Relaxed crystal structures

Na2BeSe2 (Ibam), relaxed in r2SCAN:
{"group": "Ibam", "cell": {"a": 6.21, "b": 11.691, "c": 5.802}, "sites": [["Na", "8j", 0.1722, 0.3577, 0], ["Be", "4a", 0, 0, 0.25], ["Se", "8j", 0.1962, 0.1073, 0]]}

Al(SeH)Se (Pm), relaxed in r2SCAN:
{"group": "Pm", "cell": {"a": 5.524, "b": 6.12, "c": 5.506, "beta": 89.94}, "sites": [["Al", "2c", 0, 0.2499, 0], ["H", "1a", 0.0827, 0, 0.5575], ["H", "1b", 0.455, 0.5, 0.043], ["Se", "1a", 0.2624, 0, 0.7648], ["Se", "1a", 0.786, 0, 0.2451], ["Se", "1b", 0.2615, 0.5, 0.2374], ["Se", "1b", 0.7831, 0.5, 0.7589]]}

Al(SeH)Se (Pca21), relaxed in r2SCAN:
{"group": "Pca2_1", "cell": {"a": 6.836, "b": 8.48, "c": 6.314}, "sites": [["Al", "4a", 0.0772, 0.1231, 0], ["Se", "4a", 0.0815, 0.1187, 0.3871], ["Se", "4a", 0.9232, 0.353, 0.8865], ["H", "4a", -0.0073, 0.4406, 1.0741]]}
